Relaxed structures from a DFT study of In on Si's site at the 90° Shockley partial in Si (Fd-3m)

They can include metastable forms and reference structures, such as a clean host or a free molecule. Learned potentials proposed many of the starting structures, and made any amorphous part.

The defect in the dipole's cell (InSi575), relaxed in r2SCAN:
576
Lattice="18.8433 -18.9121 -0.0004 21.0148 18.9121 -0.0003 0 0 15.3992" pbc="T T T"
Si 16.45 -12.992 0.049
Si 23.083 -12.99 0.045
Si 18.666 -12.205 0.041
Si 25.256 -12.156 0.036
Si 11.95 -9.821 0.034
Si 14.18 -9.026 0
Si 9.706 -5.785 0.048
Si 30.714 5.938 0.046
Si 26.257 9.059 0
Si 21.788 9.85 -0.002
Si 28.495 9.866 0.034
Si 15.169 12.169 0.038
Si 21.756 12.211 0.043
Si 17.346 12.995 0.047
Si 21.011 -16.15 0.105
Si 16.553 -15.354 0.094
Si 7.473 -6.65 0.054
Si 9.695 -3.37 0.069
Si 31.779 -2.864 0.13
Si 5.068 -2.746 0.112
Si 35.355 2.754 0.112
Si 8.648 2.897 0.129
In 30.697 3.355 0.088
Si 4.344 3.569 0.104
Si 32.952 6.708 0.051
Si 23.972 12.999 0.052
Si 17.246 15.346 0.105
Si 23.871 15.359 0.098
Si 19.422 16.161 0.108
Si 37.944 -0.393 0.2
Si 2.482 0.403 0.199
Si 4.738 -0.391 0.265
Si 35.685 0.396 0.268
Si 31.351 -0.578 0.541
Si 9.089 0.619 0.534
Si 29.066 -0.602 1.412
Si 11.359 0.628 1.422
Si 15.742 -0.395 1.686
Si 18.004 0.395 1.748
Si 24.665 0.404 1.689
Si 26.371 -5.92 1.84
Si 26.435 -3.582 1.798
Si 13.148 -3.471 1.823
Si 19.897 -3.54 1.823
Si 28.651 -2.886 1.78
Si 15.448 -2.74 1.815
Si 22.13 -2.736 1.812
Si 22.408 -0.386 1.751
Si 18.282 2.745 1.811
Si 24.939 2.754 1.835
Si 11.776 2.91 1.781
Si 20.516 3.549 1.822
Si 27.225 3.473 1.822
Si 13.99 3.596 1.798
Si 14.054 5.934 1.84
Si 15.293 -9.837 1.928
Si 21.946 -9.843 1.916
Si 28.521 -9.797 1.862
Si 17.524 -9.054 1.917
Si 24.143 -9.036 1.905
Si 30.739 -6.786 1.857
Si 17.558 -6.69 1.873
Si 24.165 -6.691 1.862
Si 13.084 -5.85 1.879
Si 19.789 -5.901 1.864
Si 20.631 5.91 1.865
Si 27.342 5.86 1.873
Si 16.259 6.703 1.862
Si 22.864 6.7 1.873
Si 9.686 6.8 1.857
Si 16.283 9.047 1.906
Si 22.9 9.064 1.919
Si 11.905 9.81 1.862
Si 25.132 9.848 1.93
Si 18.48 9.851 1.918
Si 17.698 -16.141 2.028
Si 19.896 -15.35 2.021
Si 13.084 -13.017 1.978
Si 19.784 -12.992 1.972
Si 15.312 -12.211 1.968
Si 21.983 -12.198 1.963
Si 10.812 -9.018 1.96
Si 10.827 -6.616 1.963
Si 32.918 -5.977 1.967
Si 6.318 -5.881 1.985
Si 32.857 -3.646 2.04
Si 6.244 -3.51 2.024
Si 34.998 -2.774 2.044
Si 8.466 -2.647 2.031
Si 5.441 2.769 2.039
Si 7.569 3.662 2.041
Si 7.508 5.993 1.967
Si 29.59 6.676 1.965
Si 29.596 9.064 1.98
Si 18.444 12.206 1.967
Si 25.108 12.22 1.971
Si 20.642 13.002 1.975
Si 20.535 15.359 2.025
Si 22.734 16.152 2.031
Si 1.411 -0.399 2.118
Si 39.018 0.41 2.119
Si 32.052 2.598 2.146
Si 34.217 3.518 2.053
Si 34.638 -0.435 2.222
Si 5.806 0.422 2.213
Si 8.085 -0.311 2.393
Si 32.37 0.281 2.438
Si 12.373 -0.304 3.417
Si 28.053 0.32 3.411
Si 25.757 -0.392 3.584
Si 14.666 0.406 3.587
Si 29.646 -3.749 3.731
Si 16.549 -3.539 3.747
Si 23.204 -3.527 3.739
Si 18.809 -2.751 3.744
Si 25.426 -2.736 3.714
Si 12.024 -2.644 3.74
Si 19.078 -0.4 3.68
Si 21.331 0.407 3.681
Si 14.995 2.749 3.715
Si 28.405 2.662 3.724
Si 17.217 3.539 3.739
Si 10.774 3.758 3.731
Si 18.639 -9.838 3.847
Si 25.225 -9.824 3.835
Si 14.167 -9.048 3.849
Si 20.853 -9.047 3.836
Si 27.422 -9.049 3.789
Si 14.196 -6.667 3.807
Si 20.885 -6.687 3.793
Si 27.424 -6.73 3.769
Si 29.643 -6.053 3.77
Si 16.45 -5.902 3.793
Si 23.099 -5.884 3.782
Si 21.59 2.76 3.752
Si 23.843 3.548 3.757
Si 17.324 5.896 3.783
Si 23.97 5.912 3.795
Si 10.779 6.063 3.771
Si 12.999 6.74 3.769
Si 19.539 6.698 3.794
Si 26.228 6.674 3.802
Si 13.002 9.06 3.79
Si 19.573 9.057 3.839
Si 15.2 9.835 3.835
Si 21.788 9.85 3.848
Si 16.457 -12.985 3.899
Si 23.082 -12.991 3.894
Si 18.672 -12.199 3.891
Si 25.256 -12.158 3.885
Si 11.928 -9.848 3.882
Si 7.47 -6.638 3.912
Si 9.705 -5.783 3.899
Si 9.695 -3.369 3.92
Si 30.75 3.373 3.939
Si 30.72 5.796 3.886
Si 32.949 6.665 3.9
Si 26.256 9.059 3.852
Si 28.487 9.883 3.895
Si 15.17 12.169 3.886
Si 21.756 12.212 3.894
Si 17.346 12.997 3.9
Si 23.971 12.999 3.902
Si 23.871 15.359 3.948
Si 21.01 -16.151 3.955
Si 16.585 -15.345 3.958
Si 31.778 -2.905 3.989
Si 5.068 -2.746 3.962
Si 2.482 0.403 4.049
Si 35.398 2.765 3.973
Si 8.649 2.897 3.977
Si 4.344 3.568 3.953
Si 17.246 15.348 3.961
Si 19.423 16.161 3.959
Si 4.738 -0.391 4.114
Si 37.952 -0.393 4.053
Si 35.699 0.403 4.119
Si 31.338 -0.635 4.404
Si 9.089 0.619 4.383
Si 29.061 -0.618 5.268
Si 11.358 0.628 5.271
Si 15.74 -0.396 5.537
Si 24.679 0.407 5.534
Si 26.431 -3.585 5.648
Si 28.645 -2.899 5.631
Si 22.416 -0.384 5.597
Si 18.001 0.394 5.598
Si 11.774 2.91 5.63
Si 13.987 3.596 5.647
Si 28.521 -9.797 5.712
Si 30.739 -6.787 5.707
Si 17.558 -6.69 5.723
Si 24.164 -6.692 5.712
Si 13.083 -5.854 5.728
Si 19.791 -5.899 5.713
Si 26.37 -5.923 5.689
Si 13.147 -3.474 5.672
Si 19.9 -3.539 5.672
Si 15.446 -2.742 5.665
Si 22.136 -2.734 5.66
Si 18.276 2.744 5.664
Si 24.973 2.753 5.663
Si 20.509 3.55 5.678
Si 27.279 3.482 5.661
Si 14.053 5.934 5.689
Si 20.631 5.91 5.716
Si 27.341 5.863 5.725
Si 16.258 6.703 5.712
Si 22.864 6.701 5.724
Si 9.687 6.8 5.707
Si 11.905 9.81 5.712
Si 13.09 -13.018 5.831
Si 19.787 -12.99 5.822
Si 15.317 -12.21 5.818
Si 21.985 -12.197 5.813
Si 15.292 -9.838 5.779
Si 21.947 -9.842 5.766
Si 17.524 -9.054 5.766
Si 10.813 -9.025 5.809
Si 24.143 -9.036 5.755
Si 10.826 -6.62 5.811
Si 32.922 -5.988 5.821
Si 6.316 -5.876 5.84
Si 7.508 5.993 5.817
Si 29.6 6.629 5.803
Si 16.282 9.047 5.755
Si 29.608 9.036 5.808
Si 22.899 9.065 5.77
Si 25.131 9.847 5.78
Si 18.479 9.852 5.768
Si 18.443 12.206 5.818
Si 25.108 12.22 5.821
Si 20.641 13.003 5.825
Si 17.713 -16.14 5.886
Si 19.907 -15.347 5.877
Si 32.861 -3.659 5.899
Si 6.243 -3.506 5.877
Si 34.987 -2.758 5.891
Si 8.466 -2.646 5.881
Si 31.954 2.662 5.897
Si 5.444 2.77 5.887
Si 34.184 3.521 5.871
Si 7.572 3.662 5.889
Si 20.535 15.36 5.876
Si 22.734 16.152 5.881
Si 1.414 -0.399 5.97
Si 39.023 0.41 5.971
Si 34.622 -0.409 6.064
Si 5.807 0.423 6.063
Si 8.086 -0.31 6.243
Si 32.338 0.322 6.252
Si 12.371 -0.305 7.266
Si 28.053 0.315 7.266
Si 25.756 -0.392 7.436
Si 14.663 0.405 7.436
Si 19.081 -0.399 7.528
Si 21.337 0.408 7.528
Si 27.424 -9.047 7.638
Si 20.884 -6.688 7.643
Si 27.426 -6.727 7.618
Si 29.646 -6.05 7.62
Si 16.45 -5.902 7.643
Si 23.099 -5.884 7.632
Si 29.65 -3.745 7.582
Si 16.55 -3.539 7.596
Si 23.203 -3.527 7.589
Si 18.811 -2.751 7.592
Si 25.425 -2.737 7.565
Si 12.023 -2.647 7.589
Si 14.989 2.749 7.565
Si 28.399 2.659 7.586
Si 21.607 2.76 7.593
Si 17.208 3.539 7.588
Si 23.871 3.547 7.594
Si 10.773 3.758 7.582
Si 17.322 5.896 7.633
Si 23.974 5.911 7.643
Si 10.779 6.063 7.621
Si 12.998 6.74 7.619
Si 19.537 6.699 7.643
Si 13.002 9.06 7.64
Si 16.456 -12.988 7.749
Si 23.085 -12.989 7.745
Si 18.671 -12.201 7.741
Si 25.257 -12.156 7.735
Si 11.928 -9.849 7.733
Si 18.637 -9.84 7.696
Si 25.227 -9.822 7.684
Si 14.167 -9.049 7.7
Si 20.852 -9.047 7.685
Si 14.196 -6.667 7.657
Si 9.705 -5.787 7.748
Si 30.716 5.799 7.747
Si 26.23 6.675 7.657
Si 19.572 9.057 7.688
Si 26.257 9.057 7.7
Si 15.201 9.831 7.687
Si 21.786 9.852 7.698
Si 28.496 9.858 7.733
Si 15.172 12.164 7.74
Si 21.755 12.213 7.743
Si 17.344 13.002 7.748
Si 21.023 -16.149 7.805
Si 16.561 -15.349 7.795
Si 7.474 -6.653 7.753
Si 9.694 -3.371 7.769
Si 31.777 -2.886 7.831
Si 5.067 -2.741 7.812
Si 35.361 2.761 7.811
Si 8.648 2.898 7.829
Si 30.731 3.383 7.771
Si 4.354 3.57 7.803
Si 32.949 6.663 7.752
Si 23.971 12.999 7.751
Si 17.24 15.357 7.808
Si 23.872 15.36 7.797
Si 19.419 16.162 7.808
Si 37.946 -0.391 7.9
Si 2.486 0.405 7.9
Si 4.74 -0.387 7.965
Si 35.687 0.404 7.968
Si 31.34 -0.608 8.242
Si 9.089 0.62 8.234
Si 29.065 -0.616 9.125
Si 11.358 0.628 9.121
Si 15.74 -0.396 9.384
Si 22.414 -0.384 9.446
Si 18.001 0.394 9.445
Si 24.677 0.406 9.386
Si 26.371 -5.922 9.539
Si 26.433 -3.583 9.499
Si 13.147 -3.474 9.521
Si 19.9 -3.54 9.521
Si 28.648 -2.898 9.482
Si 15.446 -2.742 9.514
Si 22.135 -2.734 9.51
Si 18.276 2.744 9.506
Si 24.972 2.753 9.515
Si 11.774 2.91 9.482
Si 20.509 3.55 9.514
Si 27.278 3.481 9.524
Si 13.987 3.596 9.499
Si 14.052 5.935 9.54
Si 15.292 -9.838 9.629
Si 21.948 -9.841 9.615
Si 28.521 -9.797 9.562
Si 17.524 -9.054 9.616
Si 24.144 -9.035 9.604
Si 30.739 -6.787 9.557
Si 17.558 -6.69 9.573
Si 24.165 -6.691 9.562
Si 13.083 -5.854 9.578
Si 19.791 -5.9 9.563
Si 20.631 5.909 9.563
Si 27.341 5.863 9.58
Si 16.258 6.702 9.563
Si 22.864 6.701 9.571
Si 9.687 6.8 9.557
Si 16.282 9.046 9.608
Si 22.899 9.065 9.616
Si 11.905 9.809 9.562
Si 25.131 9.848 9.629
Si 18.479 9.852 9.617
Si 17.715 -16.14 9.719
Si 19.908 -15.347 9.716
Si 13.09 -13.017 9.684
Si 19.788 -12.99 9.671
Si 15.317 -12.21 9.669
Si 21.985 -12.196 9.663
Si 10.813 -9.025 9.66
Si 10.826 -6.62 9.66
Si 32.919 -5.982 9.668
Si 6.316 -5.876 9.679
Si 32.855 -3.651 9.743
Si 6.243 -3.507 9.72
Si 34.985 -2.756 9.743
Si 8.466 -2.646 9.73
Si 31.955 2.661 9.715
Si 5.443 2.77 9.741
Si 34.184 3.521 9.724
Si 7.571 3.662 9.742
Si 7.508 5.993 9.667
Si 29.6 6.629 9.666
Si 29.608 9.037 9.661
Si 18.443 12.207 9.665
Si 25.108 12.22 9.669
Si 20.641 13.003 9.674
Si 20.535 15.36 9.724
Si 22.734 16.152 9.729
Si 1.413 -0.399 9.816
Si 39.022 0.41 9.817
Si 34.619 -0.407 9.918
Si 5.807 0.423 9.914
Si 8.086 -0.31 10.093
Si 32.336 0.325 10.104
Si 12.373 -0.304 11.115
Si 28.049 0.316 11.12
Si 25.753 -0.394 11.288
Si 14.666 0.406 11.285
Si 29.646 -3.752 11.434
Si 16.549 -3.539 11.445
Si 23.203 -3.527 11.439
Si 18.809 -2.751 11.441
Si 25.425 -2.737 11.416
Si 12.024 -2.644 11.438
Si 19.077 -0.4 11.376
Si 21.33 0.407 11.374
Si 14.995 2.749 11.414
Si 28.4 2.658 11.447
Si 21.589 2.76 11.434
Si 17.217 3.538 11.438
Si 23.841 3.549 11.431
Si 10.774 3.759 11.432
Si 18.639 -9.838 11.546
Si 25.225 -9.824 11.534
Si 14.167 -9.048 11.55
Si 20.854 -9.046 11.535
Si 27.422 -9.049 11.488
Si 14.196 -6.667 11.507
Si 20.885 -6.687 11.492
Si 27.424 -6.73 11.468
Si 29.644 -6.055 11.47
Si 16.45 -5.902 11.492
Si 23.099 -5.884 11.481
Si 17.324 5.895 11.483
Si 23.97 5.913 11.491
Si 10.779 6.064 11.471
Si 12.998 6.741 11.469
Si 19.539 6.698 11.492
Si 26.227 6.677 11.51
Si 13.002 9.061 11.49
Si 19.573 9.057 11.537
Si 26.256 9.06 11.548
Si 15.199 9.836 11.536
Si 21.788 9.85 11.547
Si 16.586 -15.346 11.63
Si 16.458 -12.985 11.599
Si 23.082 -12.991 11.595
Si 18.672 -12.199 11.59
Si 25.255 -12.158 11.585
Si 11.928 -9.848 11.584
Si 7.471 -6.639 11.596
Si 9.706 -5.783 11.596
Si 9.696 -3.369 11.618
Si 35.4 2.766 11.648
Si 30.746 3.373 11.6
Si 30.718 5.796 11.607
Si 32.949 6.664 11.604
Si 28.488 9.883 11.573
Si 15.169 12.17 11.589
Si 21.756 12.212 11.592
Si 17.345 12.998 11.595
Si 23.971 12.999 11.601
Si 23.871 15.36 11.647
Si 21.01 -16.151 11.655
Si 31.772 -2.892 11.678
Si 5.068 -2.746 11.661
Si 37.949 -0.393 11.746
Si 2.482 0.403 11.749
Si 8.649 2.898 11.679
Si 4.344 3.568 11.654
Si 17.245 15.35 11.652
Si 19.422 16.161 11.656
Si 4.738 -0.391 11.814
Si 35.697 0.406 11.815
Si 31.334 -0.617 12.091
Si 9.09 0.62 12.084
Si 29.053 -0.617 12.98
Si 11.359 0.628 12.971
Si 15.742 -0.395 13.235
Si 24.665 0.404 13.233
Si 28.645 -2.9 13.331
Si 22.407 -0.385 13.293
Si 18.004 0.395 13.296
Si 24.937 2.756 13.342
Si 11.776 2.91 13.331
Si 13.99 3.596 13.348
Si 28.521 -9.796 13.412
Si 30.739 -6.785 13.409
Si 17.558 -6.69 13.422
Si 24.163 -6.693 13.412
Si 19.79 -5.9 13.412
Si 26.369 -5.924 13.388
Si 13.085 -5.85 13.427
Si 26.429 -3.587 13.35
Si 13.148 -3.471 13.371
Si 19.897 -3.54 13.37
Si 15.448 -2.74 13.364
Si 22.131 -2.736 13.359
Si 18.282 2.744 13.36
Si 20.516 3.549 13.37
Si 27.219 3.478 13.355
Si 14.054 5.934 13.389
Si 20.631 5.91 13.413
Si 27.342 5.863 13.43
Si 16.259 6.703 13.412
Si 22.864 6.7 13.422
Si 9.686 6.8 13.408
Si 11.905 9.811 13.413
Si 13.086 -13.017 13.537
Si 19.784 -12.993 13.522
Si 15.313 -12.21 13.518
Si 21.983 -12.198 13.513
Si 15.294 -9.836 13.479
Si 21.945 -9.843 13.466
Si 17.524 -9.054 13.465
Si 10.814 -9.018 13.509
Si 24.142 -9.037 13.454
Si 10.827 -6.616 13.509
Si 32.918 -5.976 13.518
Si 6.318 -5.881 13.533
Si 32.049 2.612 13.464
Si 34.214 3.518 13.542
Si 7.508 5.993 13.517
Si 29.591 6.676 13.504
Si 16.283 9.047 13.456
Si 22.9 9.064 13.467
Si 29.598 9.063 13.49
Si 25.132 9.849 13.479
Si 18.48 9.851 13.466
Si 18.444 12.206 13.514
Si 25.108 12.22 13.519
Si 20.642 13.002 13.524
Si 17.699 -16.141 13.577
Si 19.897 -15.35 13.572
Si 32.856 -3.644 13.594
Si 6.244 -3.51 13.573
Si 34.996 -2.769 13.588
Si 8.466 -2.647 13.58
Si 5.441 2.769 13.589
Si 7.569 3.662 13.591
Si 20.535 15.359 13.574
Si 22.733 16.152 13.58
Si 1.41 -0.399 13.667
Si 39.017 0.409 13.668
Si 34.634 -0.427 13.757
Si 5.806 0.422 13.763
Si 8.086 -0.311 13.943
Si 32.371 0.313 13.927
Si 12.373 -0.305 14.966
Si 27.981 0.279 14.967
Si 25.715 -0.43 15.137
Si 14.666 0.405 15.136
Si 19.082 -0.397 15.228
Si 21.336 0.41 15.228
Si 27.423 -9.045 15.338
Si 20.877 -6.695 15.342
Si 27.427 -6.725 15.319
Si 29.647 -6.045 15.321
Si 16.457 -5.893 15.342
Si 23.09 -5.896 15.332
Si 29.655 -3.739 15.284
Si 16.554 -3.532 15.295
Si 23.186 -3.543 15.289
Si 25.401 -2.761 15.266
Si 18.813 -2.747 15.292
Si 12.024 -2.646 15.288
Si 28.234 2.599 15.271
Si 14.996 2.749 15.264
Si 21.604 2.762 15.293
Si 17.217 3.538 15.288
Si 23.862 3.548 15.294
Si 10.774 3.758 15.281
Si 17.325 5.896 15.332
Si 23.971 5.911 15.343
Si 10.78 6.063 15.32
Si 12.999 6.74 15.318
Si 19.539 6.698 15.343
Si 13.002 9.06 15.34
Si 18.634 -9.844 15.396
Si 25.226 -9.822 15.384
Si 20.848 -9.053 15.385
Si 14.206 -6.651 15.357
Si 26.226 6.678 15.356
Si 19.573 9.057 15.387
Si 15.2 9.835 15.385
